Relaxed structures: In0.625Al0.1875Ga0.1875As/InP on InP(110)

Each layer is strained to the substrate's lattice, and an alloy is one quasirandom cell.

Bulk In0.625Al0.1875Ga0.1875As, strained in its (110) plane (3 Al, 16 As, 3 Ga and 10 In atoms), relaxed in r2SCAN+rVV10:
32
Lattice="8.3226 0 0 0 11.77 0 0 0 8.4142" pbc="T T T"
As 6.24 10.15 0.946
In 4.198 0.001 1.013
In 8.284 0.003 1.01
As 6.24 4.261 0.951
In 4.2 5.886 1.016
In 8.282 5.889 1.012
As 2.08 4.379 1.053
As 2.08 10.264 1.052
In 2.082 2.948 3.242
In 6.242 2.951 3.227
In 2.082 8.832 3.239
In 6.242 8.835 3.22
As 4.175 1.377 3.26
As 8.31 1.374 3.259
As 4.174 7.263 3.26
As 8.311 7.261 3.258
Ga 4.198 0.011 5.295
Al 8.293 0.014 5.291
As 2.081 4.612 5.283
Ga 4.2 5.899 5.294
Al 8.289 5.9 5.289
As 2.082 10.494 5.279
As 6.246 4.493 5.361
As 6.246 10.379 5.351
As 8.222 1.493 7.246
As 8.225 7.377 7.247
As 4.257 1.493 7.253
In 2.08 2.949 7.296
Al 6.24 2.945 7.292
As 4.255 7.378 7.255
In 2.079 8.837 7.294
Ga 6.24 8.83 7.283

A superlattice of the two layers (6 Al, 32 As, 6 Ga, 52 In and 32 P atoms), relaxed in r2SCAN:
128
Lattice="8.3226 0 0 0 11.77 0 0 0 33.4736" pbc="T T T"
As 2.083 10.246 1.049
In 0.006 0.04 1.057
In 4.16 0.04 1.058
As 2.083 4.359 1.051
As 6.244 4.371 1.059
In 0.006 5.924 1.056
In 4.16 5.923 1.058
As 6.244 10.257 1.057
As 4.172 1.425 3.299
As 8.319 1.421 3.299
In 2.084 2.995 3.286
In 6.246 2.997 3.285
As 4.172 7.31 3.297
As 8.32 7.307 3.297
In 2.084 8.879 3.283
In 6.246 8.881 3.281
Ga 4.202 0.058 5.332
Al 8.296 0.064 5.332
As 2.084 4.662 5.322
Ga 4.205 5.947 5.33
Al 8.292 5.95 5.328
As 2.084 10.544 5.318
As 6.251 4.539 5.417
As 6.251 10.424 5.409
As 4.26 1.542 7.29
As 8.223 1.543 7.286
In 2.082 2.997 7.337
Al 6.242 2.995 7.345
As 4.257 7.426 7.293
As 8.226 7.425 7.287
In 2.081 8.885 7.336
Ga 6.241 8.88 7.339
As 6.242 4.31 9.416
As 6.241 10.201 9.413
In 4.198 0.052 9.464
In 8.287 0.053 9.462
As 2.082 4.426 9.51
In 4.2 5.935 9.466
In 8.285 5.937 9.463
As 2.082 10.312 9.509
As 4.175 1.428 11.709
As 8.31 1.424 11.709
In 2.081 2.999 11.705
In 6.243 3.003 11.693
As 4.174 7.314 11.707
As 8.312 7.31 11.706
In 2.081 8.883 11.701
In 6.243 8.886 11.686
Ga 4.197 0.066 13.742
Al 8.293 0.068 13.74
Ga 4.199 5.954 13.74
Al 8.289 5.954 13.735
As 2.08 10.538 13.747
As 6.247 4.541 13.826
As 2.08 4.656 13.752
As 6.247 10.426 13.818
As 4.259 1.538 15.706
As 8.218 1.539 15.698
As 4.255 7.422 15.706
As 8.223 7.422 15.698
In 2.079 3 15.78
Al 6.239 3.009 15.778
In 2.078 8.89 15.779
Ga 6.239 8.891 15.771
P 6.238 4.309 17.762
In 4.192 5.846 17.823
In 8.285 5.849 17.819
P 6.238 10.194 17.758
In 4.192 11.731 17.821
In 8.285 11.732 17.818
P 2.077 4.424 17.873
P 2.077 10.31 17.873
P 4.163 1.422 19.909
P 8.314 1.421 19.907
In 2.077 2.894 19.909
In 6.239 2.893 19.892
P 4.163 7.308 19.909
P 8.314 7.307 19.908
In 2.077 8.779 19.908
In 6.239 8.778 19.887
P 2.078 4.36 21.993
P 6.239 4.368 21.971
In 0 5.836 21.99
In 4.156 5.836 21.991
P 2.078 10.245 21.993
P 6.239 10.252 21.969
In -0.001 11.721 21.989
In 4.156 11.721 21.99
P 4.16 1.422 24.071
P 8.32 1.422 24.07
In 2.078 2.892 24.072
In 6.24 2.895 24.055
P 4.16 7.307 24.071
P 8.32 7.307 24.07
In 2.078 8.777 24.072
In 6.24 8.78 24.054
P 2.079 4.367 26.148
P 6.241 4.363 26.14
P 6.241 10.248 26.139
P 2.079 10.252 26.148
In 4.162 5.837 26.154
In 8.32 5.837 26.153
In 4.161 11.722 26.154
In 8.32 11.722 26.153
P 4.161 1.421 28.237
P 8.321 1.421 28.237
In 2.08 2.892 28.224
In 6.241 2.893 28.222
P 4.161 7.306 28.237
P 8.321 7.306 28.237
In 2.08 8.777 28.223
In 6.241 8.778 28.221
P 2.081 4.37 30.298
P 6.242 4.367 30.302
In -0.001 5.834 30.321
In 4.162 5.834 30.321
P 2.081 10.255 30.298
P 6.242 10.252 30.301
In -0.001 11.719 30.321
In 4.162 11.719 30.321
P 0.001 1.43 32.397
P 4.162 1.43 32.398
In 2.082 2.889 32.362
In 6.243 2.888 32.371
P 0.001 7.315 32.397
P 4.162 7.314 32.398
In 2.082 8.774 32.362
In 6.243 8.773 32.37
